Relaxed point defects in MgTe (P63/mmc)

Each is one defect in a periodic cell, named by the atoms that it adds and removes. Nearby atoms may have rearranged, and its site needn't be the most stable one. Unless it was free, the lattice is the bulk crystal's, which may come from another functional.

Tl in place of one Mg atom (Mg23Te24Tl, charge +1), loosely relaxed in HSE06:
48
Lattice="8.3816 0 -6.8393 -4.1908 7.2587 -6.8393 4.1908 7.2587 6.8393" pbc="T T T"
Mg 4.186 7.251 -10.207
Te 6.282 8.447 -8.555
Te 4.175 4.818 -8.548
Te 2.081 8.465 -8.546
Mg 6.256 3.66 -6.836
Mg 0.045 7.261 -6.847
Mg 4.191 7.259 -6.84
Mg 6.28 10.841 -6.842
Mg 2.095 10.884 -6.842
Te 4.192 2.416 -5.114
Te 8.376 2.469 -5.11
Te -2.038 6.042 -5.125
Te 6.288 6.048 -5.13
Te 2.114 6.066 -5.135
Te 0.006 9.691 -5.136
Te 4.212 9.673 -5.139
Te 8.406 9.678 -5.123
Te 6.283 13.285 -5.111
Mg 6.23 3.645 -3.393
Mg 2.082 3.686 -3.438
Mg 8.342 7.21 -3.434
Mg 0.04 7.298 -3.407
Mg 4.193 7.257 -3.421
Mg 6.297 10.824 -3.401
Mg -2.092 10.884 -3.42
Mg 2.148 10.866 -3.448
Mg 4.193 14.511 -3.422
Te 2.102 1.225 -1.732
Te -0.023 4.833 -1.715
Te 4.168 4.838 -1.704
Te 8.379 4.817 -1.708
Te 6.269 8.446 -1.706
Te 2.095 8.461 -1.712
Te 10.423 8.467 -1.715
Te 0.007 12.045 -1.73
Te 4.192 12.092 -1.727
Tl 0.005 0.003 0.002
Mg 2.104 3.671 0.003
Mg 8.342 7.247 0.004
Mg 0.001 7.257 0
Mg 4.194 7.253 -0.001
Mg 2.124 10.849 -0.004
Mg 6.286 10.884 0.001
Te 6.303 6.042 1.703
Te 2.104 6.064 1.715
Te 4.205 9.692 1.708
Mg 4.202 7.256 3.368
Mg 2.096 10.885 3.42

Tl in place of one Mg atom (Mg23Te24Tl, atomic moments summing to 0.6 μB), relaxed in HSE06:
48
Lattice="8.3816 0 -6.8393 -4.1908 7.2587 -6.8393 4.1908 7.2587 6.8393" pbc="T T T"
Mg 6.285 10.877 -10.257
Mg 4.184 7.246 -10.249
Te 4.168 4.818 -8.544
Te 6.276 8.438 -8.541
Te 2.081 8.454 -8.539
Mg 6.27 3.625 -6.842
Mg 4.187 7.248 -6.849
Mg 0.008 7.254 -6.847
Mg 2.09 10.877 -6.839
Mg 6.287 10.866 -6.845
Tl 8.379 14.511 -6.837
Te 4.215 2.42 -5.148
Te 2.117 6.055 -5.133
Te 6.28 6.05 -5.129
Te 0.002 9.659 -5.149
Te 4.205 9.665 -5.137
Te 8.378 9.687 -5.15
Te 8.379 2.501 -5.04
Te -2.003 6.022 -5.046
Te 6.227 13.252 -5.041
Mg 2.125 10.853 -3.451
Mg 6.245 3.645 -3.389
Mg 2.098 3.667 -3.447
Mg 4.187 7.249 -3.419
Mg 8.339 7.227 -3.445
Mg 0.041 7.266 -3.391
Mg 6.271 10.834 -3.39
Mg 10.47 10.879 -3.419
Mg 4.188 14.508 -3.421
Te 2.149 1.249 -1.797
Te 10.379 8.482 -1.789
Te -0.002 11.993 -1.794
Te -0.009 4.807 -1.687
Te 4.171 4.83 -1.703
Te 8.369 4.832 -1.686
Te 6.258 8.442 -1.707
Te 2.095 8.451 -1.709
Te 4.156 12.074 -1.691
Mg 2.087 3.634 0.009
Mg -0.001 7.248 0.001
Mg 4.187 7.248 0.01
Mg 8.371 7.24 0.005
Mg 2.102 10.872 0.008
Mg 6.279 10.877 0.001
Te 6.294 6.043 1.699
Te 2.102 6.06 1.704
Te 4.207 9.673 1.708
Mg 4.193 7.247 3.414
